Relaxed crystal structures

Ga2AlSe3 (P-3c1), relaxed in r2SCAN:
{"group": "P-3c1", "cell": {"a": 6.532, "c": 16.814}, "sites": [["Ga", "4c", 0, 0, 0.1772], ["Al", "4d", "1/3", "2/3", 0.1688], ["Ga", "4d", "1/3", "2/3", 0.3173], ["Se", "12g", 0.3352, 0.0042, 0.1082]]}

Zn2BeSe3 (Cc), relaxed in r2SCAN:
{"group": "Cc", "cell": {"a": 6.718, "b": 11.684, "c": 6.707, "beta": 109.12}, "sites": [["Be", "4a", 0, 0.0794, 0], ["Zn", "4a", -0.0001, 0.4154, 0.0023], ["Zn", "4a", 0.0019, 0.2455, 0.5022], ["Se", "4a", 0.1468, 0.4157, 0.3872], ["Se", "4a", 0.119, 0.2373, 0.8864], ["Se", "4a", 0.1133, 0.0726, 0.3595]]}

PdAl2Se3 (Cc), relaxed in r2SCAN:
{"group": "Cc", "cell": {"a": 7.017, "b": 11.572, "c": 7.049, "beta": 111}, "sites": [["Pd", "4a", 0, 0.1698, 0], ["Al", "4a", -0.0244, 0.3894, -0.0494], ["Al", "4a", -0.0159, 0.2485, 0.3625], ["Se", "4a", 0.1175, 0.4323, 0.3152], ["Se", "4a", 0.113, 0.2625, 0.7472], ["Se", "4a", 0.1208, 0.066, 0.3339]]}

Mg2GeSe3 (P-3m1), relaxed in r2SCAN:
{"group": "P-3m1", "cell": {"a": 3.922, "c": 9.609}, "sites": [["Ge", "1a", 0, 0, 0], ["Mg", "2d", "1/3", "2/3", 0.6634], ["Se", "2d", "1/3", "2/3", 0.1748], ["Se", "1b", 0, 0, 0.5]]}

Ca2SnSe3 (C2/c), relaxed in r2SCAN:
{"group": "C2/c", "cell": {"a": 7.348, "b": 12.69, "c": 7.318, "beta": 109.54}, "sites": [["Sn", "4e", 0, 0.0846, 0.25], ["Ca", "4e", 0, 0.4174, 0.25], ["Ca", "4e", 0, 0.7531, 0.25], ["Se", "8f", 0.2569, 0.0857, 0.0009], ["Se", "4d", 0.25, 0.25, 0.5]]}

Ca2SnSe3 (C2/m), relaxed in r2SCAN:
{"group": "C2/m", "cell": {"a": 7.329, "b": 12.694, "c": 7.353, "beta": 109.42}, "sites": [["Sn", "4g", 0, 0.1657, 0], ["Ca", "2b", 0, 0.5, 0], ["Ca", "2c", 0, 0, 0.5], ["Ca", "4h", 0, 0.669, 0.5], ["Se", "4i", 0.2557, 0, 0.2549], ["Se", "8j", 0.2496, 0.3355, 0.255]]}

Ca2SnSe3 (P-3m1), relaxed in r2SCAN:
{"group": "P-3m1", "cell": {"a": 4.22, "c": 10.436}, "sites": [["Sn", "1a", 0, 0, 0], ["Ca", "2d", "1/3", "2/3", 0.6633], ["Se", "2d", "1/3", "2/3", 0.1735], ["Se", "1b", 0, 0, 0.5]]}

Sr2SnSe3 (C2/c), relaxed in r2SCAN:
{"group": "C2/c", "cell": {"a": 7.612, "b": 13.16, "c": 7.603, "beta": 109.53}, "sites": [["Sn", "4e", 0, 0.0836, 0.25], ["Sr", "4e", 0, 0.4163, 0.25], ["Sr", "4e", 0, 0.7512, 0.25], ["Se", "8f", 0.2448, 0.0812, -0.0002], ["Se", "4d", 0.25, 0.25, 0.5]]}

Mg2Se3S (R-3), relaxed in SCAN:
{"group": "R-3", "cell": {"a": 8.99, "c": 11.073}, "sites": [["Mg", "3a", 0, 0, 0], ["Mg", "9e", 0.5, 0, 0], ["S", "6c", 0, 0, 0.4045], ["Se", "18f", 0.9054, 0.3104, 0.2015]]}

Mg2SnSe3 (C2/c), relaxed in r2SCAN:
{"group": "C2/c", "cell": {"a": 6.988, "b": 12.121, "c": 6.918, "beta": 109.12}, "sites": [["Sn", "4e", 0, 0.083, 0.25], ["Mg", "4e", 0, 0.4178, 0.25], ["Mg", "4e", 0, 0.7535, 0.25], ["Se", "8f", 0.2744, 0.0934, -0.0006], ["Se", "4d", 0.25, 0.25, 0.5]]}
